Relaxed point defects in MgZnSeS (Pna21)

Each is one defect in a periodic cell, named by the atoms that it adds and removes. Nearby atoms may have rearranged, and its site needn't be the most stable one. Unless it was free, the lattice is the bulk crystal's, which may come from another functional.

Mg in place of one S atom (Mg13S11Se12Zn12, charge +1, atomic moments summing to 0.5 μB), relaxed in r2SCAN+rVV10:
48
Lattice="-6.8668 0 6.5404 0 -8.0197 6.5404 6.8668 8.0197 6.5404" pbc="T T T"
Se 0.459 1.166 2.446
Zn -0.625 -0.874 3.232
Mg 0.43 -3.174 5.175
S -0.67 -5.21 5.65
S -0.587 2.996 5.749
Se 2.918 4.945 5.675
Se -0.507 -0.929 5.796
S -4.003 1.096 5.813
S 2.838 1.06 5.814
Zn 4.041 2.948 6.486
Zn 0.64 1.201 6.557
Mg -2.939 -0.923 6.68
Mg 1.04 -1.947 8.051
Se 3.808 3.019 8.929
Se -2.859 -4.915 8.994
Se 0.484 0.657 8.97
Se -2.794 3.015 8.997
S 4.09 -1.08 9.084
S -3.037 -1.03 9.108
S 0.609 4.984 9.14
S 4.038 6.951 9.098
S -6.381 -2.99 9.221
Zn 2.822 -3.032 9.75
Mg 6.161 2.805 9.721
Mg -0.413 -4.459 9.822
Zn -4.039 -2.972 9.794
Zn 2.832 5.076 9.838
Mg -3.909 -7.056 9.916
Zn -0.865 -1.567 9.859
Mg 2.87 0.854 9.92
Mg -4.048 1.009 9.915
Mg -0.45 2.926 9.948
Se -0.487 -1.009 12.223
Se 2.913 4.963 12.283
Se -0.486 7.048 12.314
Se -4.018 -3.011 12.382
S 2.862 1.054 12.351
S -0.562 2.889 12.401
Zn -6.225 -6.946 13.082
Zn -2.789 -5.077 13.106
Zn 0.648 0.995 13.057
Zn 4.023 2.952 13.078
Mg 0.573 -3.094 13.24
Mg 3.983 -0.952 13.176
Mg -2.781 -0.86 13.188
Mg 0.544 4.906 13.21
Se 0.604 0.822 15.494
Zn -0.56 -1.145 16.4

Mg in place of one S atom (Mg13S11Se12Zn12, charge -1, atomic moments summing to 0.4 μB), relaxed in r2SCAN+rVV10:
48
Lattice="-6.8668 0 6.5404 0 -8.0197 6.5404 6.8668 8.0197 6.5404" pbc="T T T"
Se 0.462 1.102 2.397
Zn -0.619 -0.95 3.237
Se 3.029 4.926 5.623
Se -0.412 -1.004 5.67
S 2.941 1.058 5.742
S -0.456 2.89 5.718
S -0.5 -5.039 5.763
S -3.936 1.058 5.772
Zn 0.704 1.03 6.487
Zn 4.12 2.957 6.489
Mg -2.794 -0.957 6.587
Mg 0.643 -3.109 6.873
Se -2.981 -4.976 8.848
S -6.494 -2.924 8.944
Se 0.528 0.832 8.921
Se 3.945 3.033 8.934
Se -2.859 3.089 8.894
S -3.162 -1.066 8.977
S 4.141 -1.078 8.96
S 0.633 5.038 9.025
S 4.029 6.98 9.012
Zn 2.608 -2.943 9.54
Zn -4.327 -3.032 9.557
Mg 0.381 -1.621 9.701
Zn 2.858 5.076 9.724
Mg -0.445 -4.614 9.756
Mg 2.933 0.864 9.792
Mg -4.021 1.01 9.836
Mg -0.493 3.01 9.84
Mg -3.941 -7.078 9.878
Mg 6.285 3.065 9.884
Zn -1.855 -2.551 10.392
Se -3.867 -3.084 12.103
Se -0.338 -0.895 12.224
S 2.935 1.051 12.247
Se 2.966 4.957 12.169
Se -0.454 7.12 12.169
S -0.51 2.934 12.286
Zn -6.184 -6.923 13.031
Zn -2.676 -5.097 12.993
Zn 4.118 2.931 12.956
Mg 0.571 4.97 13.047
Mg 0.654 -3.102 13.104
Mg 4.034 -0.963 13.098
Mg -2.75 -0.92 13.089
Zn 0.738 1.112 13.08
Se 0.566 0.991 15.517
Zn -0.545 -1.071 16.244

Mg in place of one S atom (Mg13S11Se12Zn12, charge -3, atomic moments summing to 0.4 μB), relaxed in r2SCAN+rVV10:
48
Lattice="-6.8668 0 6.5404 0 -8.0197 6.5404 6.8668 8.0197 6.5404" pbc="T T T"
Se 0.344 0.947 2.427
Zn -0.631 -1.099 3.233
Se 2.951 4.967 5.557
Se -0.472 -0.995 5.666
S -0.526 -4.983 5.835
S -4.026 1.059 5.768
S 2.902 1.06 5.755
S -0.565 2.858 5.823
Zn 4.059 3.001 6.432
Zn 0.664 1.011 6.538
Mg -2.847 -0.927 6.588
Mg 0.599 -2.989 7.143
Se -2.959 -4.979 8.943
Se -2.73 2.975 8.899
Se 4.055 3.188 8.903
S -6.347 -2.994 9.011
S -3.242 -1.002 8.962
S 4.122 -0.961 8.984
Se 0.709 0.987 8.988
S 0.602 5.097 8.987
S 3.991 6.97 9.005
Zn -1.261 -2.323 9.152
Zn 1.988 -3.857 9.345
Zn 2.799 5.109 9.728
Zn -4.147 -2.981 9.789
Mg 1.079 -1.519 9.776
Mg -4.132 1.092 9.847
Mg 3.111 1.052 9.797
Mg -3.949 -7.084 9.885
Mg -0.417 -4.718 9.906
Mg -0.421 3.06 9.869
Mg 6.359 3.077 9.964
Se -0.39 -0.929 12.108
Se -3.977 -3.082 12.211
Se 2.931 4.95 12.181
Se -0.473 7.106 12.201
S 2.923 1.086 12.275
S -0.528 2.953 12.307
Zn -2.789 -5.076 13.013
Mg 0.584 -3.109 13.037
Zn 0.661 1.034 13.049
Zn -6.262 -6.893 13.094
Mg -2.783 -0.965 13.096
Mg 3.992 -0.973 13.087
Zn 4.117 2.951 13.057
Mg 0.563 4.964 13.129
Se 0.571 0.999 15.516
Zn -0.6 -1.025 16.263

Mg in place of one Se atom (Mg13S12Se11Zn12, charge +2), relaxed in r2SCAN+rVV10:
48
Lattice="-6.8668 0 6.5404 0 -8.0197 6.5404 6.8668 8.0197 6.5404" pbc="T T T"
Zn -0.406 -0.861 3.26
Se -0.47 -0.929 5.695
Se 2.883 4.902 5.715
S -3.988 1.029 5.761
S 2.807 1.052 5.803
S -0.516 -5.158 5.875
S -0.598 2.917 5.928
Zn 4.028 2.905 6.533
Mg -2.834 -0.958 6.634
Zn 0.628 1.044 6.635
Mg 0.594 -3.048 6.655
Mg -0.004 -7.046 7.706
Se -2.762 -4.995 8.947
Se -3.056 2.985 8.995
Se 3.95 3.029 8.984
S 4.181 6.906 9.048
S -6.173 -2.859 9.078
S 0.559 -2.932 9.102
S -2.877 -1.051 9.077
S 4.005 -1.082 9.105
Se 0.496 0.955 9.059
S 0.603 5.07 9.151
Mg -3.758 -7.139 9.829
Zn -3.958 -2.979 9.795
Zn 2.79 -2.965 9.813
Zn -0.653 -1.04 9.849
Zn 2.872 5.063 9.781
Mg -4.159 0.853 9.917
Mg 2.876 0.918 9.93
Mg -0.641 3.068 9.917
Mg 6.297 3.237 9.852
Mg -0.499 -4.864 10.093
Se -3.929 -3.081 12.233
Se 2.973 4.954 12.227
Se -0.532 -0.946 12.311
Se -0.521 7.109 12.336
S 2.854 1.048 12.384
S -0.599 2.985 12.382
Zn 0.599 1.097 12.884
Zn 4.021 2.94 13.032
Zn -2.855 -5.064 13.099
Mg 0.537 -3.079 13.245
Mg 3.894 -1.007 13.167
Mg -2.919 -0.93 13.191
Mg 0.625 4.937 13.184
Se 0.578 0.987 15.61
Zn -0.648 -1.108 16.275
Zn 0.715 1.053 18.073

Mg in place of one Se atom (Mg13S12Se11Zn12, charge +4), relaxed in r2SCAN+rVV10:
48
Lattice="-6.8668 0 6.5404 0 -8.0197 6.5404 6.8668 8.0197 6.5404" pbc="T T T"
Zn -0.77 -1.524 3.412
Se -0.426 -0.944 5.661
Se 2.814 4.653 5.679
S -3.879 1.038 5.759
S -0.561 2.893 5.84
S -0.587 -5.106 5.852
S 2.948 0.952 5.935
Zn 0.72 1.076 6.528
Mg 0.65 -3.069 6.621
Zn 4.154 2.839 6.599
Mg -2.753 -0.901 6.693
Mg -1.711 -6.978 7.326
Se -2.781 -5.028 8.812
S 4.185 7.059 8.822
S 0.674 -2.863 9.029
Se 0.541 1.016 8.962
Se -2.919 3.002 8.987
Se 4.003 3.117 9.02
S -6.158 -2.98 9.051
S -2.721 -1.156 9.099
S 0.589 5.136 9.137
S 4.015 -1.09 9.21
Zn 2.822 5.113 9.665
Zn 2.847 -3.027 9.816
Zn -0.454 -0.989 9.833
Mg -3.823 -7.111 9.894
Zn -4 -2.907 9.877
Mg 2.898 0.973 9.88
Mg -0.521 3.111 9.934
Mg 6.36 3.081 9.859
Mg -0.779 -4.321 10.171
Mg -3.413 0.864 10.162
Zn -6.087 -6.937 12.009
Se 2.883 5.201 12.113
Se -3.844 -3.129 12.257
Se -0.423 -0.944 12.296
S 2.946 1.087 12.396
S -0.514 2.922 12.391
Se -0.572 7.144 12.387
Mg 3.744 -1.218 12.834
Zn 3.886 3.229 12.808
Zn -2.755 -5.112 13.122
Zn 0.659 1.066 13.135
Mg 0.567 4.948 13.155
Mg 0.514 -3.12 13.264
Mg -2.786 -1.029 13.301
Se 0.608 0.926 15.664
Zn -0.647 -1.064 16.358

Mg in place of one Se atom (Mg13S12Se11Zn12, charge -2), loosely relaxed in r2SCAN+rVV10:
48
Lattice="-6.8668 0 6.5404 0 -8.0197 6.5404 6.8668 8.0197 6.5404" pbc="T T T"
Mg -0.645 0.357 2.927
Mg 2.198 1.046 3.35
Se -0.673 -0.806 5.565
Se 2.873 5.014 5.641
S -0.572 -5.038 5.764
S -4.175 1.131 5.825
S 2.84 1.117 5.803
S -0.713 3.126 5.885
Zn 0.537 1.177 6.3
Mg 0.419 -2.943 6.479
Zn 4.018 2.989 6.464
Mg -2.964 -0.82 6.628
Zn 0.468 -7.039 7.106
S -5.866 -3.578 8.81
Se 0.519 1.012 8.846
S 0.609 -2.798 8.939
Se 3.984 3.142 8.926
Se -2.53 -5.164 8.99
S 4.009 -1.031 8.969
Se -3.054 3.007 8.989
S 4.027 7.096 9.01
S -2.882 -1.026 9.056
S 0.646 5.041 9.057
Zn -5.691 -1.364 9.545
Zn -3.677 -3.169 9.703
Zn 2.813 -2.902 9.703
Zn -0.634 -0.967 9.67
Mg 2.873 0.989 9.799
Mg -0.627 3.067 9.779
Zn 2.912 5.182 9.782
Mg -4.075 -7.043 9.927
Mg 6.327 2.969 9.914
Mg -0.029 -4.929 9.987
Se -4.018 -3.022 12.148
Se -0.56 7.031 12.148
Se -0.528 -0.9 12.151
S -0.633 2.934 12.225
Se 2.944 4.995 12.218
S 2.835 1.136 12.261
Zn 0.597 1.104 13.008
Zn 4.113 2.977 13.038
Mg 0.528 4.92 13.025
Zn -2.948 -5.043 13.082
Mg -2.914 -0.9 13.056
Mg 3.977 -0.868 13.12
Mg 0.527 -2.982 13.176
Se 0.47 0.853 15.441
Zn -0.647 -1.163 16.3

Mg in place of one Se atom (Mg13S12Se11Zn12, charge -4), relaxed in r2SCAN+rVV10:
48
Lattice="-6.8668 0 6.5404 0 -8.0197 6.5404 6.8668 8.0197 6.5404" pbc="T T T"
Mg -0.491 -0.173 2.17
Zn 0.982 -0.757 4.296
Se 2.955 5.045 5.635
S -0.361 -5.148 5.723
S 2.75 1.181 5.678
S -0.584 3.005 5.893
Se -0.616 -0.992 6.111
Mg -3.154 -0.872 6.529
Zn 3.999 2.979 6.492
Zn 0.582 1.113 6.61
Mg 0.476 -3.179 6.777
Zn -1.768 -6.235 7.331
S -6.473 -2.875 8.808
S 3.969 -1.01 8.933
Se -3.062 3.058 8.865
Se 3.951 3.079 8.933
S 0.562 5.043 8.929
Se -2.912 -4.554 9.015
S -2.885 -0.775 8.964
Se 0.554 1.005 9.048
S 3.953 6.912 8.976
S 0.528 -3.003 9.212
Mg -4.676 1.003 9.404
Mg -3.77 -6.904 9.519
Zn 2.792 -2.906 9.713
Zn -4.279 -2.553 9.676
Zn -0.691 -1.047 9.65
Mg -0.678 3.104 9.772
Zn 2.788 5.135 9.842
Mg -0.537 -5.293 9.928
Mg 2.936 0.978 9.929
Mg 6.354 3.148 9.859
S -3.826 -6.868 11.955
Se -0.518 7.011 11.983
Se -4.063 -2.977 12.215
Se -0.616 -0.916 12.162
S -0.66 2.932 12.204
Se 2.96 4.901 12.207
S 2.827 1.095 12.305
Zn -2.867 -5.015 12.925
Zn 0.615 1.076 12.943
Mg 0.576 4.926 12.944
Mg 0.566 -2.996 13.036
Mg -3.013 -0.821 13.023
Mg 4.051 -0.815 13.112
Zn -5.88 -7.104 13.306
Se 0.541 1.002 15.39
Zn -0.614 -1.063 16.14

Mg in place of one Se atom (Mg13S12Se11Zn12, charge -1, atomic moments summing to 0.3 μB), relaxed in r2SCAN+rVV10:
48
Lattice="-6.8668 0 6.5404 0 -8.0197 6.5404 6.8668 8.0197 6.5404" pbc="T T T"
Mg -0.694 0.246 2.892
Se -0.66 -0.758 5.547
Se 2.87 5.008 5.631
S 2.799 1.113 5.728
S -0.588 -4.995 5.765
S -0.646 3.055 5.775
S -4.19 1.141 5.867
Zn 4 2.974 6.429
Mg 0.44 -2.903 6.454
Zn 0.566 1.146 6.455
Mg -2.961 -0.833 6.598
Zn 0.461 -6.817 7.102
S -5.869 -3.558 8.822
S 0.621 -2.789 8.915
Se 0.52 1.012 8.91
Se -3.05 3.013 8.948
Se 3.963 3.124 8.896
Se -2.56 -5.2 8.993
S -2.871 -1.055 9.031
S 4.03 -1.023 8.995
S 3.993 7.076 9.012
S 0.601 5.052 9.066
Zn -3.675 -3.19 9.71
Zn 2.826 -2.892 9.699
Zn -5.678 -1.41 9.653
Zn -0.633 -0.985 9.705
Mg -0.092 -4.916 9.838
Mg -4.506 0.937 9.786
Mg 2.891 0.988 9.832
Mg -0.644 3.075 9.813
Zn 2.879 5.14 9.762
Mg 6.302 2.984 9.898
Mg -4.106 -7.072 9.962
Se -3.992 -3.011 12.15
Se -0.532 -0.904 12.164
S -0.638 2.941 12.247
Se 2.939 4.992 12.201
S 2.833 1.134 12.281
Se -0.524 7.122 12.255
Zn -2.889 -5.044 13.035
Zn 0.599 1.102 13.015
Zn 4.084 2.98 13.044
Mg 0.529 4.937 13.022
Mg -2.914 -0.871 13.073
Mg 3.955 -0.884 13.115
Mg 0.515 -3.012 13.164
Se 0.461 0.873 15.453
Zn -0.627 -1.119 16.365

Mg in place of one Se atom (Mg13S12Se11Zn12, charge -3, atomic moments summing to 0.4 μB), loosely relaxed in r2SCAN+rVV10:
48
Lattice="-6.8668 0 6.5404 0 -8.0197 6.5404 6.8668 8.0197 6.5404" pbc="T T T"
Zn 0.914 0.212 1.851
Mg -0.532 -0.993 3.492
S -0.733 -4.783 5.552
S -0.538 2.929 5.631
Se 2.974 4.988 5.639
S 2.837 1.076 5.883
Se -0.847 -0.897 6.012
Zn 0.515 1.038 6.505
Zn 4.052 2.964 6.511
Zn 0.616 -6.329 6.669
Mg 0.456 -2.968 6.664
Mg -3.699 -0.611 7.026
Se -2.738 -4.915 8.877
Se -2.864 2.937 8.92
S 3.997 -1.112 8.977
Se 0.542 0.907 9.016
Se 3.914 3.065 8.953
S 0.56 4.978 8.974
S 4.002 6.887 8.996
S -6.23 -3.095 9.127
S 0.646 -3.114 9.097
S -2.714 -1.099 9.283
Mg -0.178 -5.609 9.483
Mg -3.858 -7.044 9.685
Zn 2.871 -3.066 9.694
Mg 6.333 2.958 9.74
Zn -3.985 -2.985 9.786
Zn -0.492 -1.226 9.787
Zn 2.757 5.111 9.79
Mg 2.919 0.898 9.853
Mg -0.547 3.022 9.929
Mg -4.142 0.818 9.975
S -4.032 -6.724 12.029
Se -0.444 -0.942 12.25
Se 2.812 5.097 12.226
Se -4.003 -3.038 12.271
S 2.871 1.127 12.295
S -0.56 3.059 12.385
Zn -2.739 -5.077 12.946
Zn 0.636 1.133 13.012
Zn 4.003 3.106 12.998
Mg 0.578 -3.144 13.059
Mg -2.855 -0.94 13.074
Mg 4.05 -0.877 13.117
Mg 0.507 5.254 13.267
Se 0.559 0.854 15.423
Zn -0.646 -1.17 16.265
Se -0.539 -0.779 18.622

Mg in place of one Se atom (Mg13S12Se11Zn12, charge -5, atomic moments summing to 0.4 μB), loosely relaxed in r2SCAN+rVV10:
48
Lattice="-6.8668 0 6.5404 0 -8.0197 6.5404 6.8668 8.0197 6.5404" pbc="T T T"
Mg -0.568 -0.188 2.19
Zn 0.906 -0.736 4.241
Se 2.96 5.071 5.638
S -0.391 -5.146 5.69
S 2.767 1.181 5.671
S -0.546 2.977 5.859
Se -0.562 -1.049 6.138
Mg -3.099 -0.913 6.504
Zn 3.993 2.987 6.473
Zn 0.607 1.089 6.582
Mg 0.538 -3.245 6.8
Zn -1.722 -6.157 7.414
S -6.51 -2.919 8.799
S 3.967 -1.007 8.903
S -2.87 -0.734 8.919
Se -3.012 3.033 8.949
Se 3.939 3.071 8.914
S 0.551 5.047 8.898
S 3.883 6.918 8.946
Se 0.56 1.037 9.029
Se -2.938 -4.478 9.059
S 0.543 -2.965 9.231
Mg -4.724 1.01 9.363
Mg -3.725 -6.859 9.546
Zn -0.69 -1.015 9.608
Zn 2.813 -2.912 9.707
Zn -4.353 -2.413 9.822
Mg -0.644 3.12 9.799
Mg 6.347 3.122 9.829
Zn 2.768 5.119 9.818
Mg -0.501 -5.285 9.882
Mg 2.929 0.969 9.901
S -3.82 -6.904 11.989
Se -0.528 7.017 11.969
Se -0.639 -0.912 12.142
S -0.65 2.937 12.219
Se 2.935 4.889 12.181
Se -3.986 -3.111 12.322
S 2.802 1.104 12.267
Zn 0.608 1.064 12.936
Zn -2.798 -5.1 13.013
Mg 0.555 -2.999 12.998
Mg -3.064 -0.868 12.971
Mg 0.564 4.943 12.965
Mg 4.048 -0.767 13.099
Zn -5.908 -7.066 13.369
Se 0.56 0.987 15.384
Zn -0.622 -1.064 16.128

Zn in place of one S atom (Mg12S11Se12Zn13, charge +2), relaxed in r2SCAN+rVV10:
48
Lattice="-6.8668 0 6.5404 0 -8.0197 6.5404 6.8668 8.0197 6.5404" pbc="T T T"
Se 0.528 0.94 2.347
Zn -0.664 -0.997 3.241
Mg 0.509 -3.119 5.393
S -0.646 -5.173 5.693
Se -0.549 -0.891 5.723
Se 2.914 4.956 5.695
S -4.018 1.077 5.756
S 2.853 1.064 5.779
S -0.571 2.954 5.764
Zn 0.647 1.1 6.475
Zn 4.038 2.938 6.509
Mg -2.942 -0.941 6.575
Zn 0.931 -2.365 8.684
Se -2.883 -4.931 8.93
Se 0.517 0.883 8.936
Se -2.854 2.997 8.942
Se 3.839 3.058 8.934
S -2.926 -1.064 9.029
S 4.041 -1.039 9.068
S 0.572 5.052 9.057
S 4.011 6.942 9.068
S -6.306 -3 9.264
Zn -3.974 -2.977 9.834
Mg 6.191 2.895 9.776
Zn 2.783 5.094 9.81
Mg -3.96 -7.08 9.862
Mg -0.584 -5.075 9.898
Zn 3.205 -3.005 9.884
Zn -0.885 -0.78 9.924
Mg -4.028 0.943 9.897
Mg 2.884 0.931 9.94
Mg -0.491 3.065 9.951
Se -0.503 -0.966 12.242
Se -3.896 -3.056 12.305
Se 2.872 4.947 12.251
Se -0.51 7.018 12.264
S 2.846 1.059 12.351
S -0.589 2.932 12.386
Zn -6.247 -6.983 12.969
Zn -2.799 -5.119 13.029
Zn 4.028 2.958 13.011
Zn 0.633 1.061 13.052
Mg 0.551 -3.097 13.174
Mg -2.867 -0.891 13.172
Mg 3.987 -0.923 13.173
Mg 0.536 4.918 13.268
Se 0.544 0.877 15.475
Zn -0.568 -1.097 16.369

Zn in place of one S atom (Mg12S11Se12Zn13, charge +4), relaxed in r2SCAN+rVV10:
48
Lattice="-6.8668 0 6.5404 0 -8.0197 6.5404 6.8668 8.0197 6.5404" pbc="T T T"
Se 0.474 0.881 2.373
Zn -0.697 -1.054 3.26
Mg 0.482 -3.162 5.364
Se 3.01 4.901 5.747
S -0.65 -5.182 5.77
Se -0.487 -0.878 5.817
S -4.049 1.137 5.766
S -0.693 3.086 5.752
S 2.852 0.969 5.878
Zn 0.514 1.32 6.419
Mg -2.976 -0.892 6.576
Zn 4.102 2.901 6.601
Zn 1.841 -0.908 7.261
S 3.805 -1.074 8.928
Se 0.589 0.832 8.859
Se -3.071 -4.915 8.975
S -2.996 -1.034 9.029
Se -2.861 2.933 9.004
Se 3.8 3.036 8.987
S 0.562 5.017 9.035
S 3.961 6.956 9.174
S -6.366 -3.03 9.314
Zn -0.985 -0.645 9.847
Mg -4.118 -7.09 9.871
Mg -0.854 -5.33 9.942
Zn -4.05 -2.914 9.856
Mg 6.132 2.859 9.854
Mg -0.467 3.031 9.938
Zn 2.77 5.075 9.857
Zn 3.448 -3.037 9.992
Mg -4.113 0.925 9.955
Mg 2.915 0.928 10.053
Se -0.194 -0.994 12.027
Se 2.863 4.979 12.285
Se -0.537 6.988 12.274
Se -3.92 -2.866 12.399
S 2.925 1.064 12.436
S -0.57 2.884 12.368
Zn -6.265 -7.016 12.987
Zn 0.716 1.089 13.038
Zn -2.92 -5.057 13.121
Mg -2.381 -0.823 13.111
Zn 4.022 3.017 13.061
Mg 0.645 -3.113 13.159
Mg 4 -0.942 13.282
Mg 0.528 4.886 13.284
Se 0.398 0.833 15.435
Zn -0.484 -1.153 16.423

Zn in place of one S atom (Mg12S11Se12Zn13, charge -2), relaxed in r2SCAN+rVV10:
48
Lattice="-6.8668 0 6.5404 0 -8.0197 6.5404 6.8668 8.0197 6.5404" pbc="T T T"
Se 0.442 1.267 2.368
Zn -0.606 -0.856 3.046
Se -0.53 -0.799 5.44
S -0.562 -5.057 5.655
S 2.877 1.032 5.828
S -3.944 1.07 5.764
S -0.508 2.953 5.837
Se 3.04 4.92 5.823
Mg 0.547 -2.955 6.316
Mg -2.775 -0.927 6.62
Zn 0.641 1.05 6.585
Zn 4.116 2.887 6.552
Zn 0.633 -2.327 8.715
Se -2.87 -4.938 8.882
S -6.403 -2.909 8.971
S -3.212 -0.963 9.002
Se 0.487 0.598 8.984
Se -2.788 3.025 8.964
Se 3.909 2.951 8.993
S 4.005 6.976 8.987
S 0.635 4.991 9.09
S 4.095 -1.181 9.157
Zn -4.152 -2.995 9.621
Zn 2.874 5.055 9.729
Mg -0.422 2.863 9.843
Mg 6.299 3.052 9.787
Mg -3.888 -7.037 9.871
Mg -0.403 -4.422 9.941
Zn 2.536 -3.172 9.856
Mg 2.857 0.762 9.865
Mg -4.094 1.073 9.914
Zn -1.278 -1.847 10.041
Se -3.867 -3.115 12.061
Se 2.981 4.977 12.191
Se -0.417 7.141 12.237
S 2.874 1.056 12.302
S -0.518 2.921 12.321
Se -0.583 -0.907 12.362
Zn -6.158 -6.837 13.031
Zn 4.1 2.941 12.995
Zn -2.742 -5.075 13.057
Mg 0.603 -3.028 13.144
Mg 4.052 -0.923 13.097
Zn 0.648 1.033 13.088
Mg 0.589 4.959 13.078
Mg -2.955 -1.024 13.28
Se 0.593 0.939 15.533
Zn -0.559 -1.111 16.311

Zn in place of one S atom (Mg12S11Se12Zn13, charge -4), relaxed in r2SCAN+rVV10:
48
Lattice="-6.8668 0 6.5404 0 -8.0197 6.5404 6.8668 8.0197 6.5404" pbc="T T T"
Se 0.511 1.018 2.39
Zn -0.574 -0.999 3.21
Se -0.481 -0.889 5.626
S -0.63 2.98 5.605
S -0.593 -5.072 5.75
S -3.956 1.051 5.78
S 2.801 1.034 5.865
Se 3.076 4.877 5.898
Zn 0.553 1.229 6.529
Mg -2.81 -0.953 6.618
Mg 0.568 -3.037 6.744
Zn 4.073 2.853 6.734
Se -2.894 -4.991 8.784
Se 0.441 1.236 8.933
S -6.297 -2.941 9.04
S -3.062 -0.98 9.023
Se -2.776 2.979 8.958
S 0.7 5.196 8.971
Zn 0.79 -2.534 9.133
Se 3.916 2.859 9.13
S 4.066 6.951 9.059
S 4.314 -1.138 9.211
Mg -0.426 -4.669 9.606
Zn -4.009 -2.994 9.677
Zn 2.855 4.967 9.663
Zn 2.883 -3.107 9.846
Zn -0.785 -1.015 9.796
Mg -3.835 -7.056 9.893
Mg 2.148 -0.32 9.944
Mg 6.278 3.093 9.869
Mg -0.447 3.326 9.915
Mg -4.022 1.024 9.969
Mg 0.577 -2.851 11.738
Se -3.98 -3.165 12.095
S 2.744 0.89 12.214
Se 2.952 4.942 12.193
Se -0.44 7.127 12.279
Se -0.828 -0.767 12.397
S -0.569 2.997 12.38
Zn 3.99 2.803 12.863
Zn -6.184 -6.891 13.048
Zn -2.733 -5.052 13.048
Zn 0.568 1.047 13.09
Mg 4.018 -0.955 13.161
Mg 0.587 4.974 13.153
Mg -3.191 -1.081 13.43
Se 0.677 1.078 15.55
Zn -0.365 -0.986 16.326

Zn in place of one S atom (Mg12S11Se12Zn13, charge +3, atomic moments summing to 0.5 μB), relaxed in r2SCAN+rVV10:
48
Lattice="-6.8668 0 6.5404 0 -8.0197 6.5404 6.8668 8.0197 6.5404" pbc="T T T"
Se 0.521 0.9 2.355
Zn -0.656 -1.037 3.229
Mg 0.482 -3.176 5.333
S -0.66 -5.203 5.695
Se 2.931 4.978 5.688
Se -0.486 -0.9 5.801
S -4.025 1.111 5.771
S 2.869 1.087 5.775
S -0.623 2.985 5.801
Zn 0.666 1.195 6.439
Zn 4.06 2.968 6.496
Mg -2.944 -0.91 6.583
Zn 1.229 -1.592 7.908
Se 0.598 0.86 8.907
Se 3.832 3.086 8.92
Se -2.951 -4.903 8.961
S -2.929 -1.033 9.036
S 4.023 -1.001 9.022
Se -2.855 3.019 8.965
S 0.589 5.054 9.052
S 4.01 6.964 9.128
S -6.31 -3.014 9.283
Mg 6.169 2.871 9.773
Zn 2.793 5.1 9.839
Mg -4.018 -7.069 9.875
Zn 3.288 -2.956 9.899
Zn -3.988 -2.922 9.863
Zn -0.915 -0.69 9.922
Mg -4.04 0.97 9.898
Mg -0.482 3.085 9.946
Mg -0.727 -5.268 9.969
Mg 2.951 0.97 9.997
Se -0.407 -0.966 12.185
Se 2.889 4.97 12.274
Se -0.52 7.003 12.262
Se -3.942 -2.943 12.384
S 2.877 1.071 12.392
S -0.569 2.923 12.373
Zn -6.257 -7.003 12.965
Zn 4.029 2.984 13.036
Zn -2.869 -5.066 13.074
Mg -2.722 -0.803 13.128
Zn 0.667 1.075 13.051
Mg 0.583 -3.095 13.172
Mg 3.999 -0.917 13.225
Mg 0.547 4.913 13.261
Se 0.511 0.857 15.462
Zn -0.561 -1.113 16.373

Zn in place of one S atom (Mg12S11Se12Zn13, charge -1, atomic moments summing to 0.4 μB), relaxed in r2SCAN+rVV10:
48
Lattice="-6.8668 0 6.5404 0 -8.0197 6.5404 6.8668 8.0197 6.5404" pbc="T T T"
Se 0.418 1.232 2.399
Zn -0.616 -0.902 3.121
Se -0.51 -0.901 5.548
S -0.557 -5.054 5.711
Se 2.981 4.925 5.669
S 2.861 1.043 5.809
S -3.967 1.072 5.773
S -0.515 2.93 5.797
Mg 0.625 -3.034 6.437
Zn 4.076 2.928 6.501
Mg -2.826 -0.932 6.612
Zn 0.634 1.029 6.569
Se -2.959 -4.938 8.876
Zn 0.703 -2.304 8.948
Se -2.788 3.029 8.945
Se 3.91 2.977 8.949
S -6.419 -2.913 8.987
S -3.187 -0.984 9.02
Se 0.483 0.539 8.97
S 4.012 6.965 8.984
S 4.205 -1.072 9.099
S 0.638 4.975 9.07
Zn -4.2 -2.983 9.652
Zn 2.853 -2.965 9.654
Zn 2.873 5.05 9.733
Mg 2.861 0.797 9.847
Mg -0.418 2.848 9.834
Mg 6.284 3.054 9.826
Mg -3.907 -7.068 9.876
Mg -0.609 -4.509 9.899
Mg -4.101 1.064 9.906
Zn -1.292 -1.803 10.118
Se -3.838 -3.091 12.097
Se 2.959 4.967 12.189
Se -0.445 7.12 12.238
S 2.867 1.06 12.286
S -0.548 2.931 12.295
Se -0.539 -0.904 12.354
Zn -6.197 -6.883 13.049
Zn -2.74 -5.09 13.04
Zn 4.086 2.94 12.985
Mg 0.594 -3.054 13.138
Mg 4.01 -0.949 13.079
Zn 0.65 1.087 13.08
Mg 0.57 4.948 13.088
Mg -2.903 -0.96 13.232
Se 0.594 0.964 15.52
Zn -0.469 -1.096 16.322
